Relaxed point defects in FePt3 (Pm-3m)

Each is one defect in a periodic cell, named by the atoms that it adds and removes. Nearby atoms may have rearranged, and its site needn't be the most stable one. Unless it was free, the lattice is the bulk crystal's, which may come from another functional.

One Fe vacancy (Fe15Pt48, net moment 4.9 μB), relaxed in r2SCAN:
63
Lattice="-7.8006 0 -7.7031 0 -7.8006 -7.7031 -15.6013 -15.6013 -15.4063" pbc="T T T"
Pt -17.555 -17.555 -23.109
Pt -13.654 -19.506 -21.184
Pt -15.601 -17.552 -21.186
Pt -17.552 -15.601 -21.186
Pt -19.506 -13.654 -21.184
Pt -17.547 -17.547 -19.256
Pt -13.655 -17.547 -19.256
Pt -17.547 -13.655 -19.256
Pt -13.655 -13.655 -19.256
Fe -15.601 -15.601 -19.229
Pt -15.601 -17.541 -17.323
Pt -11.705 -17.549 -17.332
Pt -17.541 -15.601 -17.323
Pt -13.662 -15.601 -17.323
Pt -9.752 -15.601 -17.329
Pt -15.601 -13.662 -17.323
Pt -11.705 -13.654 -17.332
Pt -17.549 -11.705 -17.332
Pt -13.654 -11.705 -17.332
Pt -15.601 -9.752 -17.329
Fe -11.723 -15.601 -15.406
Pt -13.665 -13.665 -15.406
Pt -9.754 -13.648 -15.406
Fe -15.601 -11.723 -15.406
Fe -11.701 -11.701 -15.406
Pt -13.648 -9.754 -15.406
Pt -9.737 -9.737 -15.406
Pt -7.801 -13.65 -13.483
Pt -9.748 -11.697 -13.481
Pt -5.853 -11.697 -13.481
Pt -11.697 -9.748 -13.481
Pt -7.801 -9.74 -13.489
Pt -13.65 -7.801 -13.483
Pt -9.74 -7.801 -13.489
Pt -5.861 -7.801 -13.489
Pt -11.697 -5.853 -13.481
Pt -7.801 -5.861 -13.489
Fe -11.701 -11.701 -11.555
Fe -7.801 -11.701 -11.555
Pt -9.747 -9.747 -11.556
Pt -5.855 -9.747 -11.556
Fe -11.701 -7.801 -11.555
Fe -7.801 -7.801 -11.584
Pt -9.747 -5.855 -11.556
Pt -5.855 -5.855 -11.556
Pt -3.896 -9.748 -9.629
Pt -5.85 -7.801 -9.626
Pt -3.896 -5.853 -9.629
Pt -7.801 -5.85 -9.626
Pt -9.748 -3.896 -9.629
Pt -5.853 -3.896 -9.629
Fe -7.801 -7.801 -7.703
Fe -3.878 -7.801 -7.703
Pt -1.936 -5.864 -7.703
Pt -5.847 -5.847 -7.703
Fe -7.801 -3.878 -7.703
Fe -3.9 -3.9 -7.703
Pt -5.864 -1.936 -7.703
Pt -1.948 -3.904 -5.778
Pt -3.904 -1.948 -5.778
Fe -3.9 -3.9 -3.852
Fe 0 -3.9 -3.852
Fe -3.9 0 -3.852

One Pt vacancy (Fe16Pt47, net moment 0.2 μB), relaxed in r2SCAN:
63
Lattice="-7.8006 0 -7.7031 0 -7.8006 -7.7031 -15.6013 -15.6013 -15.4063" pbc="T T T"
Pt -21.452 -21.452 -26.994
Pt -19.502 -21.452 -25.044
Pt -21.452 -19.502 -25.044
Pt -17.548 -21.452 -23.109
Fe -19.499 -19.499 -23.109
Pt -17.551 -17.551 -23.109
Pt -21.452 -17.548 -23.109
Fe -15.604 -15.604 -23.109
Pt -15.561 -21.452 -21.245
Pt -17.538 -19.507 -21.185
Pt -15.596 -17.565 -21.185
Pt -19.507 -17.538 -21.185
Pt -21.452 -15.561 -21.245
Pt -17.565 -15.596 -21.185
Pt -13.651 -15.601 -21.175
Pt -15.601 -13.651 -21.175
Fe -15.6 -19.503 -19.265
Pt -13.651 -17.551 -19.258
Fe -19.503 -15.6 -19.265
Fe -15.6 -15.6 -19.25
Fe -11.703 -15.6 -19.25
Pt -17.551 -13.651 -19.258
Fe -15.6 -11.703 -19.25
Fe -11.703 -11.703 -19.25
Pt -13.651 -13.651 -19.224
Pt -15.596 -17.538 -17.331
Pt -11.707 -17.538 -17.331
Pt -17.538 -15.596 -17.331
Pt -13.651 -15.561 -17.271
Pt -9.764 -15.596 -17.331
Pt -15.561 -13.651 -17.271
Pt -11.741 -13.651 -17.271
Pt -17.538 -11.707 -17.331
Pt -13.651 -11.741 -17.271
Pt -9.764 -11.707 -17.331
Pt -15.596 -9.764 -17.331
Pt -11.707 -9.764 -17.331
Fe -15.553 -15.553 -15.406
Fe -11.749 -15.553 -15.406
Pt -9.754 -13.651 -15.406
Fe -15.553 -11.749 -15.406
Fe -11.749 -11.749 -15.406
Fe -7.803 -11.698 -15.406
Pt -13.651 -9.754 -15.406
Pt -9.751 -9.751 -15.406
Fe -11.698 -7.803 -15.406
Pt -11.741 -13.651 -13.541
Pt -13.651 -11.741 -13.541
Pt -9.764 -11.707 -13.481
Pt -5.85 -11.701 -13.472
Pt -11.707 -9.764 -13.481
Pt -7.795 -9.737 -13.481
Pt -9.737 -7.795 -13.481
Pt -11.701 -5.85 -13.472
Fe -11.703 -11.703 -11.562
Pt -9.751 -9.751 -11.555
Pt -5.85 -9.751 -11.555
Fe -7.799 -7.799 -11.562
Pt -9.751 -5.85 -11.555
Pt -5.85 -7.8 -9.638
Pt -7.8 -5.85 -9.638
Pt -5.85 -5.85 -7.703
Pt -1.95 -1.95 -3.852
